Relaxed structures from a DFT study of a free-standing (110) film of 4 cation layers cut from rutile (P42/mnm) SnO2; bare

They can include metastable forms, forms that only their symmetry keeps from distorting, and reference structures, such as a clean host or a free molecule. Many lattices were held, and may come from another functional. Learned potentials proposed many of the starting structures, and made any amorphous part.

A film (16 O and 8 Sn atoms), relaxed in r2SCAN+rVV10:
24
Lattice="3.2005 0 0 0 6.7145 0 0 0 26.9" pbc="T T F"
O 0.002 3.335 7.007
Sn 1.603 3.339 8.173
O 1.602 1.23 8.293
O 1.602 5.449 8.294
Sn 0.002 6.698 8.575
O 0.002 3.342 9.625
O 0.002 6.707 10.561
Sn 0.002 3.351 11.644
O 1.602 4.667 11.749
O 1.602 2.035 11.757
Sn 1.602 6.708 11.903
O 0.002 6.709 13.172
O 0.002 3.361 13.728
Sn 1.602 3.362 14.997
O 1.602 1.32 15.144
O 1.602 5.403 15.151
Sn 0.002 0.004 15.256
O 0.002 3.363 16.339
O 0.002 0.012 17.275
Sn 0.002 3.371 18.325
O 1.602 2.125 18.607
O 1.602 4.62 18.607
Sn 1.602 0.015 18.727
O 0.002 0.019 19.893
